Relaxed structures: amorphous Co65Hf19B16

A learned potential made each cell by melting and quenching, and DFT then relaxed it at 0 K.

A cell of the glass, with its volume free (B16Co64Hf19), relaxed in r2SCAN:
99
Lattice="10.5507 0 0 0 10.5507 0 0 0 10.5507" pbc="T T T"
B 6.156 7.404 0.209
Co 8.263 6.742 0.315
Co 7.44 3.456 0.439
Co 9.559 10.202 0.797
B 1.983 6.765 0.868
Co 6.214 5.659 0.982
Co 3.619 1.853 1.137
Co 1.164 8.6 1.22
Co 3.113 10.055 1.246
Co 1.491 4.816 1.318
Co 7.477 0.951 1.36
B 8.148 5.134 1.455
Co 3.741 5.662 1.461
Hf 7.576 8.908 1.471
Co 1.512 2.526 1.844
Co 5.297 0.151 2.018
Hf 4.428 7.984 1.967
Co 5.801 2.537 2.12
Hf 10.116 6.627 2.077
B 7 4.166 2.299
B 5.281 4.695 2.388
Co 0.838 0.161 2.539
Hf 9.538 2.06 2.486
B 9.48 9.936 2.816
Co 2.105 6.903 2.9
B 2.203 9.117 2.868
Co 3.237 0.693 3.26
Hf 3.364 3.556 3.272
Co 8.781 4.483 3.327
Hf 7.068 6.415 3.38
Co 0.695 4.508 3.486
Co 0.37 8.562 3.657
Co 4.412 5.964 3.896
Hf 7.223 0.22 3.959
Co 5.177 1.844 4.183
Co 1.166 2.025 4.164
Co 6.113 4.063 4.168
Co 8.608 8.624 4.23
B 2.535 5.575 4.346
Co 5.867 8.448 4.339
Co 7.823 2.583 4.504
Co 9.835 0.35 4.619
Co 9.462 6.428 4.682
Co 1.817 10.264 4.714
Hf 3.207 8.112 4.893
Co 4.685 10.296 5.248
Co 1 6.298 5.297
Hf 10.042 3.386 5.679
Co 1.979 4.099 5.661
Co 4.492 3.94 5.819
Co 7.858 4.932 5.768
Co 5.76 5.985 5.822
Hf 3.185 1.754 5.915
Co 0.583 8.499 5.92
Co 7.49 7.411 5.977
Co 6.145 1.643 6.326
Co 3.367 6.018 6.269
Co 6.806 9.756 6.306
B 7.687 3.031 6.512
Co 9.019 9.278 6.821
Hf 0.59 0.505 6.882
Co 8.563 1.273 6.888
B 6.28 4.001 6.896
Co 2.81 9.758 7.03
B 1.393 2.867 7.245
B 2.739 7.847 7.258
Hf 9.522 6.517 7.376
Hf 5.19 8.091 7.532
Co 4.795 0.248 7.712
Co 1.455 6.428 7.651
Co 2.868 4.073 7.897
Co 4.924 5.13 7.907
B 7.58 8.112 7.89
Co 4.701 2.613 8.028
Co 8.797 3.936 7.986
Co 0.571 4.467 8.22
B 3.414 6.504 8.241
Co 0.61 8.652 8.162
Co 2.529 1.586 8.387
Co 10.491 2.263 8.573
Co 6.92 2.779 8.582
Hf 7.203 10.471 8.799
Hf 7.054 5.705 8.925
Co 9.755 10.501 8.916
Co 8.994 8.306 9.32
B 6.974 8.195 9.504
Hf 2.735 8.488 9.617
Co 3.96 0.527 9.816
Co 2.409 5.55 9.782
Co 4.58 6.613 9.875
Co 8.744 1.75 10.035
Co 0.379 6.842 10.03
Co 1.985 3.228 10.11
B 0.169 8.974 10.112
Co 5.314 9.226 10.333
Co 5.889 1.595 10.372
Hf 4.631 3.887 10.352
Hf 9.932 4.275 10.432
Hf 1.142 0.705 10.47

A cell of the glass, with its volume free (B16Co66Hf19), relaxed in r2SCAN:
101
Lattice="10.5967 0 0 0 10.5967 0 0 0 10.5967" pbc="T T T"
Hf 1.007 0.218 0.073
Hf 7.057 4.279 0.131
Co 0.458 2.724 0.189
Co 3.069 5.754 0.35
Hf 9.661 6.508 0.304
Co 4.487 4.035 0.752
Hf 5.419 6.89 0.767
Co 6.741 10.46 0.813
Co 5.716 2.109 0.948
B 4.798 0.028 1.008
B 8.633 9.943 1.03
Co 3.342 1.325 1.102
Co 9.408 4.131 1.091
Co 7.696 8.24 1.106
Hf 8.591 1.748 1.367
B 0.567 8.595 1.469
Co 2.254 3.491 1.679
Co 1.355 6.839 1.788
Co 7.574 5.971 1.974
Co 5.395 9.006 2.232
Co 0.71 1.775 2.305
B 4.166 2.811 2.334
Hf 2.798 9.801 2.312
Co 10.173 10.112 2.344
Co 0.542 4.886 2.386
Co 3.475 7.261 2.425
B 7.887 4.01 2.495
Co 5.931 4.023 2.772
Co 3.572 4.95 2.911
B 6.985 7.863 2.901
Co 7.843 9.763 3.042
Hf 5.642 0.886 3.095
Hf 9.455 7.468 3.214
Co 9.532 3.424 3.418
Co 2.874 1.574 3.456
Co 0.993 8.686 3.64
Co 9.245 1.194 3.888
Co 0.974 0.398 4.14
Hf 5.389 6.491 4.143
Co 7.882 5.193 4.243
B 6.072 9.041 4.156
Co 7.381 2.586 4.26
Co 3.957 8.715 4.313
Co 4.481 2.998 4.379
Hf 1.501 3.418 4.487
Co 10.308 5.379 4.504
Hf 2.049 6.566 4.568
Co 7.6 7.989 4.997
Co 9.533 9.766 5.096
Co 6.988 0.116 5.169
Co 4.281 0.244 5.342
B 5.791 1.741 5.412
Co 6.143 4.169 5.575
Co 3.509 4.811 5.612
Co 10.576 7.676 5.721
Co 1.935 9.354 5.678
B 8.623 1.087 5.787
Co 0.087 1.483 5.922
B 6.971 6.035 5.927
Co 2.323 1.117 6.012
Hf 9.12 3.624 6.202
Co 8.9 6.214 6.287
Co 5.636 8.83 6.327
Co 3.591 7.723 6.413
B 8.88 8.324 6.589
Co 0.557 5.336 6.698
Co 7.108 2.204 6.794
Hf 4.286 2.768 7.014
Co 1.664 3.25 6.987
Co 5.128 6.008 6.953
Co 7.943 9.958 7.237
Co 5.627 0.369 7.34
Co 7.214 7.37 7.435
Co 1.523 7.597 7.433
Co 9.29 1.312 7.644
Co 6.93 4.665 7.842
Hf 0.056 9.78 7.808
Hf 3.25 10.112 8.046
Hf 2.676 5.426 8.114
Co 1.209 1.434 8.274
Co 9.487 7.589 8.389
B 7.224 1.04 8.453
Co 9.081 5.183 8.492
Co 0.164 3.681 8.625
B 0.354 6.16 8.631
B 5.856 6.633 8.758
Co 4.087 7.524 8.817
Co 5.876 2.718 8.957
Co 8.394 2.846 9.079
Co 4.867 4.93 9.263
Hf 6.498 9.109 9.27
B 10.097 1.658 9.419
Co 8.622 0.314 9.749
Co 4.954 0.698 9.676
Hf 2.948 2.757 9.718
Co 7.459 6.671 9.77
Hf 1.689 7.855 9.966
B 6.961 1.472 10.158
Co 1.031 5.014 10.363
Co 9.889 8.954 10.518
Co 3.971 9.139 10.546

A cell of the glass, with its volume free (B16Co64Hf19), relaxed in r2SCAN:
99
Lattice="10.5294 0 0 0 10.5294 0 0 0 10.5294" pbc="T T T"
Hf 9.885 3.728 0.107
Co 7.297 2.402 0.18
Hf 2.892 0.519 0.534
Co 5.189 7.238 0.706
Hf 0.027 9.601 0.701
Co 2.761 8.557 0.913
Hf 6.952 5.3 0.975
Co 9.439 1.31 1.054
Co 5.149 1.798 1.113
Co 3.687 5.641 1.235
Hf 10.089 6.637 1.193
Co 7.783 7.944 1.197
Hf 5.581 9.64 1.388
Co 1.441 4.84 1.489
Co 1.177 2.136 1.604
B 2.122 6.787 1.75
B 8.256 9.836 1.823
B 8.233 2.924 2.018
Co 7.296 1.045 2.14
Hf 3.538 3.381 2.251
Co 9.358 4.535 2.49
B 6.234 7.463 2.493
B 3.21 9.622 2.608
Co 3.982 7.757 2.717
Co 1.432 8.229 2.946
Co 9.621 8.479 2.941
Co 5.337 5.707 2.982
Co 1.007 0.109 3.06
Co 3.29 0.997 3.165
Co 9.933 2.266 3.232
Co 7.918 6.446 3.235
Co 5.478 2.048 3.436
Co 7.08 4.114 3.351
Co 7.263 9.007 3.435
Co 9.108 0.132 3.607
B 1.65 2.104 3.627
Co 0.931 4.033 3.585
B 7.915 2.288 3.748
Co 0.045 6.228 3.776
Co 5.051 9.925 3.777
Hf 2.757 5.913 3.953
Co 6.984 0.65 4.545
Co 2.814 9.149 4.57
Co 4.914 4.139 4.74
Co 2.952 3.13 4.925
Hf 5.199 7.706 4.936
Co 0.193 9.621 5.052
Hf 9.086 4.471 5.18
Co 1.979 0.749 5.314
Co 6.683 5.658 5.317
Hf 8.799 7.664 5.343
Co 0.621 2.52 5.414
Co 6.697 2.948 5.359
Co 1.057 7.522 5.506
Hf 4.469 0.915 5.609
Co 8.944 1.753 5.593
B 6.38 9.848 5.875
B 2.939 7.228 6.057
Co 8.429 10.084 6.134
Co 3.953 5.524 6.35
Hf 1.344 4.874 6.56
Co 6.794 8.111 6.824
Co 2.58 9.222 6.888
Co 6.655 1.217 6.998
B 10.056 2.799 7.048
B 5.769 6.335 7.131
Co 8.025 3.269 7.18
Hf 0.428 0.313 7.341
Co 10.068 6.578 7.281
B 0.398 8.393 7.261
Co 5.93 4.353 7.374
Co 7.834 5.915 7.356
Co 5.041 9.753 7.41
Co 4.346 7.63 7.471
Hf 3.749 3.064 7.558
B 7.125 9.953 7.83
Co 2.001 7.035 7.9
Co 8.912 8.922 8.088
Co 1.163 2.684 8.231
Co 9.786 4.415 8.171
Co 2.96 0.674 8.283
B 6.482 2.695 8.431
Hf 8.622 1.348 8.808
Hf 4.229 5.733 9.143
B 0.294 5.945 9.115
Co 1.759 9.293 9.142
Co 7.555 4.313 9.194
Hf 5.476 0.726 9.297
Co 0.078 7.869 9.274
Hf 6.566 7.946 9.284
Co 1.731 4.598 9.418
Co 8.746 6.319 9.531
Co 3.976 8.845 9.471
Co 0.724 1.259 9.908
Co 5.315 3.444 9.896
B 8.85 8.309 10.046
Co 3.069 2.913 10.14
Co 1.952 6.739 10.268
Co 7.814 10.086 10.39

A cell of the glass, with its volume free (B16Co66Hf19), relaxed in r2SCAN:
101
Lattice="10.5977 0 0 0 10.5977 0 0 0 10.5977" pbc="T T T"
Hf 3.819 6.108 0.085
Co 4.372 1.215 0.245
Hf 6.877 4.486 0.55
Co 5.958 7.67 0.737
B 1.677 8.031 0.725
Co 6.828 1.242 0.772
Co 1.167 1.163 0.88
Co 1.268 5.52 1.106
Hf 8.173 9.307 1.092
Co 9.417 5.101 1.176
Hf 2.686 3.266 1.429
Co 10.307 7.376 1.381
B 10.232 0.008 1.511
Co 3.634 8.443 1.554
Co 5.442 9.97 1.712
B 4.752 4.388 1.82
Co 3.239 0.469 2.008
Hf 8.839 2.17 1.961
B 5.515 5.951 1.97
Co 7.559 6.583 2.083
B 2.118 7.109 2.114
Co 0.419 3.623 2.539
Hf 5.458 2.062 2.682
Co 3.488 5.792 2.688
Hf 1.33 9.292 2.835
Co 0.399 1.117 3.083
Co 5.245 7.538 3.056
Co 7.299 0.388 3.193
Co 9.476 9.777 3.187
Co 6.204 4.523 3.313
B 4.036 3.833 3.402
Co 9.228 7.425 3.515
Co 7.046 8.791 3.547
Co 0.89 6.358 3.579
Hf 8.9 4.729 3.702
Co 4.332 9.921 3.808
Co 3.137 7.839 3.944
B 9.069 1.016 4.104
Hf 2.65 1.712 4.191
Co 2.157 4.329 4.154
Co 6.979 6.512 4.376
Co 7.737 2.471 4.663
Co 10.421 2.565 4.843
B 8.388 10.069 4.805
Hf 4.475 5.552 5.119
Co 5.313 2.894 5.236
Co 10.307 0.176 5.429
Co 10.191 8.369 5.422
Co 1.847 9.862 5.449
Co 5.263 8.038 5.477
Hf 6.145 0.16 5.579
Co 0.399 5.053 5.556
B 3.703 9.207 5.567
Co 6.983 4.547 5.72
Co 7.712 8.227 5.672
B 1.502 3.346 5.81
Co 8.991 6.246 5.892
Hf 1.985 7.3 5.989
Co 9.09 3.801 6.212
Co 3.711 0.613 6.264
Co 3.401 3.039 6.351
Co 1.311 1.411 6.597
Co 6.676 6.494 6.816
Co 8.552 9.884 6.81
Co 2.493 4.993 6.948
Co 7.014 2.671 7.064
B 5.053 1.901 7.207
Co 4.415 6.87 7.455
Co 3.231 9.014 7.507
Co 0.611 3.533 7.612
Co 0.189 6.254 7.567
Hf 9.39 1.599 7.703
Co 6.304 8.748 7.735
B 2.394 0.188 7.782
Hf 0.384 9.353 7.82
Co 8.71 7.513 7.866
Co 6.977 0.511 7.955
Hf 5.15 4.377 7.98
B 2.724 6.448 8.31
Co 4.621 0.114 8.376
Hf 8.384 4.861 8.409
Hf 2.948 2.349 8.775
Co 0.894 0.914 9.047
Co 6.241 6.438 9.121
Co 5.833 2.039 9.248
Co 8.52 9.425 9.165
Co 1.944 4.871 9.339
Co 1.566 7.536 9.393
Co 4.585 8.231 9.359
B 6.926 8.235 9.64
Co 8.024 2.659 9.698
B 9.99 7.901 9.665
B 7.77 0.605 9.766
Co 10.388 5.895 9.804
Co 6.08 10.01 10.032
Hf 2.732 9.908 10.136
Hf 0.05 3.264 10.263
Co 9.538 0.822 10.439
Co 8.308 6.949 10.362
Co 4.605 3.58 10.467
Co 0.264 9.434 10.595
